Relaxed structures: Fm-3m Al(111) on Pm-3m Ti3InN(100)

15 cells of Al(111) on 6 of Ti3InN(100), with [10-1] along [010]; the film is strained by +2.9% and −1.0% in the plane and −0.5% along its normal. The learned potential PET-MAD placed the film on the substrate, for up to three pairs of terminations. DFT then relaxed up to 6 Å on each side of the interface, with the rest of the substrate held and the rest of the film rigid, and the same atoms of each slab alone.

The interface (Al90In18N18Ti54), relaxed in r2SCAN+rVV10:
180
Lattice="-8.3571 0 0 -4.1785 -12.5356 0 0 0 38.4" pbc="T T F"
In -8.358 -8.36 7.039
In -4.18 -8.36 7.039
In -8.358 -4.181 7.039
In -4.18 -4.181 7.039
In -4.18 -0.003 7.039
In -0.001 -0.003 7.039
Ti -10.447 -10.446 7.228
Ti -6.269 -10.446 7.228
Ti -6.269 -6.268 7.228
Ti -2.09 -6.268 7.228
Ti -6.269 -2.089 7.228
Ti -2.09 -2.089 7.228
Ti -10.445 -12.534 9.16
Ti -6.266 -12.534 9.16
Ti -8.362 -10.447 9.157
Ti -4.183 -10.447 9.157
Ti -10.445 -8.355 9.16
Ti -6.266 -8.355 9.16
Ti -8.362 -6.269 9.157
Ti -4.183 -6.269 9.157
Ti -6.266 -4.177 9.16
Ti -2.088 -4.177 9.16
Ti -8.362 -2.09 9.157
Ti -4.183 -2.09 9.157
N -10.45 -10.445 9.28
N -6.271 -10.445 9.28
N -6.271 -6.266 9.28
N -2.092 -6.266 9.28
N -6.271 -2.088 9.28
N -2.092 -2.088 9.28
In -8.356 -12.533 11.306
In -4.178 -12.533 11.306
Ti -10.443 -10.444 11.317
Ti -6.265 -10.444 11.317
In -8.356 -8.354 11.306
In -4.178 -8.354 11.306
Ti -10.443 -6.266 11.317
Ti -6.265 -6.266 11.317
In -8.356 -4.176 11.306
In -4.178 -4.176 11.306
Ti -6.265 -2.087 11.317
Ti -2.086 -2.087 11.317
Ti -10.457 -12.523 13.403
Ti -6.252 -12.527 13.404
Ti -8.354 -10.476 13.382
N -10.445 -10.432 13.409
N -6.264 -10.435 13.406
Ti -4.176 -10.413 13.436
Ti -6.311 -8.351 13.398
Ti -10.398 -8.35 13.4
N -10.442 -6.261 13.393
N -6.265 -6.262 13.393
Ti -4.174 -6.285 13.387
Ti -8.354 -6.236 13.373
Ti -6.247 -4.171 13.388
Ti -2.104 -4.171 13.387
Ti -8.354 -2.106 13.393
N -6.266 -2.077 13.399
Ti -4.175 -2.052 13.389
N -2.085 -2.079 13.401
In -4.176 -12.526 15.479
Ti -10.344 -10.449 15.493
Ti -6.367 -10.447 15.486
In -4.176 -8.308 15.471
Ti -10.383 -6.259 15.461
Ti -6.326 -6.261 15.459
In -8.354 -4.171 15.512
In -4.173 -4.173 15.492
Ti -6.213 -2.078 15.473
Ti -2.137 -2.077 15.479
In -8.356 -8.355 15.561
In -4.175 -0.005 15.55
Ti -4.174 -10.27 17.465
N -10.419 -6.248 17.498
N -6.287 -6.249 17.491
N -6.221 -2.034 17.5
N -2.123 -2.033 17.508
N -10.419 -10.448 17.581
N -6.292 -10.447 17.572
Ti -4.176 -6.206 17.622
Ti -6.199 -4.144 17.644
Ti -2.147 -4.142 17.645
Ti -10.444 -8.332 17.678
Ti -6.271 -8.333 17.683
Ti -8.351 -2.248 17.664
Ti -6.561 -0.011 17.717
Ti -1.789 -0.011 17.714
Ti -8.355 -10.825 17.914
Ti -8.352 -6.359 17.917
Ti -4.174 -1.706 17.972
Al -4.173 -3.999 19.542
Al -10.918 -10.387 19.609
Al -5.791 -10.392 19.602
Al -4.178 -8.141 19.627
Al -6.044 -5.9 19.614
Al -2.3 -5.9 19.61
Al -8.35 -4.274 19.636
Al -6.465 -2.368 19.609
Al -1.877 -2.37 19.617
Al -8.355 -0.208 19.784
Al -5.451 -0.113 20.124
Al -2.89 -0.113 20.126
Al -9.64 -8.111 20.203
Al -7.066 -8.111 20.203
Al -8.352 -10.371 20.483
Al -4.168 -9.543 22.112
Al -8.354 -2.024 22.115
Al -5.55 -7.026 22.224
Al -2.791 -7.021 22.225
Al -9.723 -4.511 22.178
Al -6.981 -4.522 22.165
Al -4.163 -4.519 22.184
Al -11.18 -12.03 22.274
Al -5.527 -12.015 22.277
Al -5.584 -2.039 22.263
Al -2.757 -2.03 22.258
Al -8.346 -12.117 22.443
Al -8.355 -7.024 22.376
Al -9.829 -9.566 22.452
Al -6.874 -9.56 22.455
Al -9.741 -11.227 24.604
Al -6.955 -11.227 24.604
Al -4.169 -11.227 24.604
Al -11.134 -8.72 24.604
Al -8.348 -8.72 24.604
Al -5.562 -8.72 24.604
Al -9.741 -6.213 24.604
Al -6.955 -6.213 24.604
Al -4.169 -6.213 24.604
Al -8.348 -3.705 24.604
Al -5.562 -3.705 24.604
Al -2.776 -3.705 24.604
Al -6.955 -1.198 24.604
Al -4.169 -1.198 24.604
Al -1.384 -1.198 24.604
Al -11.134 -10.391 26.888
Al -8.348 -10.391 26.888
Al -5.562 -10.391 26.888
Al -9.741 -7.884 26.888
Al -6.955 -7.884 26.888
Al -4.169 -7.884 26.888
Al -8.348 -5.377 26.888
Al -5.562 -5.377 26.888
Al -2.776 -5.377 26.888
Al -6.955 -2.87 26.888
Al -4.169 -2.87 26.888
Al -1.384 -2.87 26.888
Al -8.348 -0.362 26.888
Al -5.562 -0.362 26.888
Al -2.776 -0.362 26.888
Al -11.13 -12.038 29.167
Al -8.344 -12.038 29.167
Al -5.559 -12.038 29.167
Al -9.737 -9.531 29.167
Al -6.952 -9.531 29.167
Al -4.166 -9.531 29.167
Al -8.344 -7.024 29.167
Al -5.559 -7.024 29.167
Al -2.773 -7.024 29.167
Al -9.737 -4.516 29.167
Al -6.952 -4.516 29.167
Al -4.166 -4.516 29.167
Al -8.344 -2.009 29.167
Al -5.559 -2.009 29.167
Al -2.773 -2.009 29.167
Al -9.737 -11.185 31.473
Al -6.952 -11.185 31.473
Al -4.166 -11.185 31.473
Al -11.13 -8.678 31.473
Al -8.344 -8.678 31.473
Al -5.559 -8.678 31.473
Al -9.737 -6.171 31.473
Al -6.952 -6.171 31.473
Al -4.166 -6.171 31.473
Al -8.344 -3.664 31.473
Al -5.559 -3.664 31.473
Al -2.773 -3.664 31.473
Al -6.952 -1.157 31.473
Al -4.166 -1.157 31.473
Al -1.38 -1.157 31.473

The strained slab of Fm-3m Al(111) alone (Al90), relaxed in r2SCAN+rVV10:
90
Lattice="-8.3571 0 0 -4.1785 -12.5356 0 0 0 25.6" pbc="T T F"
Al -11.135 -10.327 7.042
Al -8.349 -10.327 7.042
Al -5.564 -10.327 7.042
Al -9.742 -7.82 7.042
Al -6.957 -7.82 7.042
Al -4.171 -7.819 7.042
Al -8.35 -5.313 7.042
Al -5.564 -5.312 7.042
Al -2.778 -5.312 7.042
Al -6.957 -2.805 7.042
Al -4.171 -2.805 7.043
Al -1.385 -2.805 7.042
Al -8.349 -0.298 7.042
Al -5.564 -0.298 7.042
Al -2.778 -0.298 7.042
Al -11.145 -11.984 9.367
Al -8.36 -11.984 9.367
Al -5.574 -11.984 9.367
Al -9.752 -9.477 9.368
Al -6.967 -9.477 9.368
Al -4.181 -9.477 9.368
Al -8.36 -6.97 9.368
Al -5.574 -6.97 9.368
Al -2.788 -6.97 9.368
Al -9.752 -4.463 9.368
Al -6.967 -4.463 9.368
Al -4.181 -4.463 9.368
Al -8.36 -1.956 9.368
Al -5.574 -1.956 9.368
Al -2.788 -1.956 9.368
Al -9.741 -11.14 11.659
Al -6.955 -11.14 11.659
Al -4.169 -11.14 11.659
Al -11.133 -8.633 11.659
Al -8.348 -8.633 11.659
Al -5.562 -8.633 11.659
Al -9.741 -6.126 11.659
Al -6.955 -6.126 11.659
Al -4.169 -6.126 11.659
Al -8.348 -3.619 11.659
Al -5.562 -3.619 11.659
Al -2.776 -3.619 11.659
Al -6.955 -1.111 11.659
Al -4.169 -1.111 11.659
Al -1.384 -1.111 11.659
Al -11.133 -10.304 13.943
Al -8.348 -10.304 13.943
Al -5.562 -10.304 13.943
Al -9.741 -7.797 13.943
Al -6.955 -7.797 13.943
Al -4.169 -7.797 13.943
Al -8.348 -5.29 13.943
Al -5.562 -5.29 13.943
Al -2.776 -5.29 13.943
Al -6.955 -2.783 13.943
Al -4.169 -2.783 13.943
Al -1.384 -2.783 13.943
Al -8.348 -0.276 13.943
Al -5.562 -0.276 13.943
Al -2.776 -0.276 13.943
Al -11.13 -11.951 16.222
Al -8.344 -11.951 16.222
Al -5.558 -11.951 16.222
Al -9.737 -9.444 16.222
Al -6.951 -9.444 16.222
Al -4.166 -9.444 16.222
Al -8.344 -6.937 16.222
Al -5.559 -6.937 16.222
Al -2.773 -6.937 16.222
Al -9.737 -4.43 16.222
Al -6.951 -4.43 16.222
Al -4.166 -4.43 16.222
Al -8.344 -1.923 16.222
Al -5.559 -1.923 16.222
Al -2.773 -1.923 16.222
Al -9.737 -11.098 18.528
Al -6.952 -11.098 18.528
Al -4.166 -11.098 18.528
Al -11.13 -8.591 18.528
Al -8.344 -8.591 18.528
Al -5.559 -8.591 18.528
Al -9.737 -6.084 18.528
Al -6.952 -6.084 18.528
Al -4.166 -6.084 18.528
Al -8.344 -3.577 18.528
Al -5.559 -3.577 18.528
Al -2.773 -3.577 18.528
Al -6.952 -1.07 18.528
Al -4.166 -1.07 18.528
Al -1.38 -1.07 18.528

The interface (Al90In18N18Ti54), relaxed in r2SCAN+rVV10:
180
Lattice="-8.3571 0 0 -4.1785 -12.5356 0 0 0 38.4" pbc="T T F"
N -10.447 -10.449 6.995
N -6.268 -10.449 6.995
N -6.268 -6.271 6.995
N -2.089 -6.271 6.995
N -6.268 -2.092 6.995
N -2.089 -2.092 6.995
Ti -8.361 -10.447 7.249
Ti -4.182 -10.447 7.249
Ti -10.45 -8.36 7.25
Ti -6.272 -8.36 7.25
Ti -8.361 -6.268 7.249
Ti -4.182 -6.268 7.249
Ti -6.271 -4.182 7.25
Ti -2.093 -4.182 7.25
Ti -8.361 -2.09 7.249
Ti -4.182 -2.09 7.249
Ti -6.272 -0.003 7.25
Ti -2.093 -0.003 7.25
In -8.36 -12.534 9.238
In -4.181 -12.534 9.238
Ti -10.449 -10.445 9.224
Ti -6.271 -10.445 9.224
In -8.36 -8.356 9.238
In -4.181 -8.356 9.238
Ti -6.271 -6.266 9.224
Ti -2.092 -6.266 9.224
In -8.36 -4.177 9.238
In -4.181 -4.177 9.238
Ti -6.271 -2.088 9.224
Ti -2.092 -2.088 9.224
Ti -10.447 -12.533 11.305
Ti -6.268 -12.533 11.305
N -10.452 -10.444 11.33
Ti -8.365 -10.45 11.304
N -6.273 -10.444 11.33
Ti -4.186 -10.45 11.304
Ti -10.447 -8.354 11.305
Ti -6.268 -8.354 11.305
Ti -8.365 -6.271 11.304
N -6.273 -6.265 11.33
Ti -4.186 -6.271 11.304
N -2.095 -6.265 11.33
Ti -6.268 -4.175 11.305
Ti -2.09 -4.175 11.305
Ti -8.365 -2.092 11.304
N -6.273 -2.087 11.33
Ti -4.186 -2.092 11.304
N -2.095 -2.087 11.33
In -8.365 -12.511 13.419
In -4.177 -12.511 13.421
Ti -10.451 -10.446 13.432
Ti -6.269 -10.445 13.43
In -8.357 -8.378 13.419
In -4.186 -8.377 13.42
Ti -10.45 -6.313 13.39
Ti -6.272 -6.316 13.417
In -8.347 -4.176 13.39
In -4.197 -4.176 13.391
Ti -6.271 -2.034 13.419
Ti -2.093 -2.043 13.387
Ti -2.093 -4.177 15.374
Ti -6.275 -12.513 15.533
Ti -10.448 -8.37 15.53
Ti -8.365 -6.285 15.482
N -6.273 -6.268 15.531
Ti -4.179 -6.283 15.483
N -2.093 -6.277 15.488
Ti -6.274 -4.169 15.454
Ti -8.36 -2.058 15.479
N -6.272 -2.07 15.539
Ti -4.186 -2.059 15.479
N -2.094 -2.077 15.476
Ti -10.45 -12.526 15.574
N -10.449 -10.441 15.569
Ti -8.363 -10.441 15.56
N -6.272 -10.442 15.556
Ti -4.18 -10.44 15.566
Ti -6.273 -8.353 15.567
In -8.471 -4.176 17.448
In -4.076 -4.168 17.45
In -8.384 -8.295 17.61
In -4.164 -8.293 17.607
Ti -2.103 -6.263 17.61
Ti -6.265 -6.003 17.614
Ti -6.276 -2.371 17.633
Ti -2.094 -2.061 17.578
In -4.16 -0.025 17.622
In -0.028 -0.037 17.621
Ti -10.469 -10.578 17.71
Ti -6.264 -10.269 17.681
Al -2.101 -4.131 19.802
Al -6.286 -11.79 20.027
Al -10.458 -9.004 19.988
Al -9.024 -6.591 20.014
Al -3.54 -6.59 20.01
Al -7.58 -4.149 20.044
Al -4.974 -4.149 20.049
Al -3.541 -1.698 19.981
Al -0.662 -1.694 19.987
Al -11.802 -11.58 20.134
Al -9.125 -11.577 20.132
Al -7.622 -9.263 20.11
Al -4.932 -9.264 20.109
Al -6.28 -6.738 20.244
Al -6.277 -1.588 20.222
Al -9.065 -8.331 22.311
Al -3.487 -8.325 22.315
Al -2.097 -5.819 22.338
Al -9.071 -3.345 22.266
Al -3.475 -3.342 22.268
Al -2.093 -0.841 22.314
Al -7.664 -10.862 22.354
Al -4.884 -10.858 22.361
Al -10.458 -10.808 22.419
Al -6.271 -8.376 22.396
Al -7.687 -5.826 22.37
Al -4.861 -5.822 22.373
Al -6.274 -3.338 22.387
Al -7.686 -0.805 22.365
Al -4.86 -0.808 22.36
Al -9.053 -10.028 24.648
Al -6.268 -10.028 24.648
Al -3.482 -10.028 24.648
Al -10.446 -7.521 24.648
Al -7.661 -7.521 24.648
Al -4.875 -7.521 24.648
Al -9.053 -5.013 24.648
Al -6.268 -5.013 24.648
Al -3.482 -5.013 24.648
Al -7.66 -2.506 24.648
Al -4.875 -2.506 24.648
Al -2.089 -2.506 24.648
Al -6.268 0.001 24.648
Al -3.482 0.001 24.648
Al -0.696 0.001 24.648
Al -11.839 -11.699 26.933
Al -9.053 -11.699 26.933
Al -6.268 -11.699 26.933
Al -10.446 -9.192 26.933
Al -7.66 -9.192 26.933
Al -4.875 -9.192 26.933
Al -9.053 -6.685 26.933
Al -6.268 -6.685 26.933
Al -3.482 -6.685 26.933
Al -7.66 -4.178 26.933
Al -4.875 -4.178 26.933
Al -2.089 -4.178 26.933
Al -6.268 -1.671 26.933
Al -3.482 -1.671 26.933
Al -0.696 -1.671 26.933
Al -10.443 -10.839 29.212
Al -7.657 -10.839 29.212
Al -4.871 -10.839 29.212
Al -9.05 -8.332 29.212
Al -6.264 -8.332 29.212
Al -3.478 -8.332 29.212
Al -7.657 -5.824 29.212
Al -4.871 -5.824 29.212
Al -2.086 -5.824 29.212
Al -9.05 -3.317 29.212
Al -6.264 -3.317 29.212
Al -3.479 -3.317 29.212
Al -7.657 -0.81 29.212
Al -4.871 -0.81 29.212
Al -2.086 -0.81 29.212
Al -10.443 -12.493 31.518
Al -7.657 -12.493 31.518
Al -4.871 -12.493 31.518
Al -9.05 -9.986 31.518
Al -6.264 -9.986 31.518
Al -3.479 -9.986 31.518
Al -10.443 -7.479 31.518
Al -7.657 -7.479 31.518
Al -4.871 -7.479 31.518
Al -9.05 -4.972 31.518
Al -6.264 -4.972 31.518
Al -3.479 -4.972 31.518
Al -7.657 -2.465 31.518
Al -4.871 -2.465 31.518
Al -2.086 -2.465 31.518
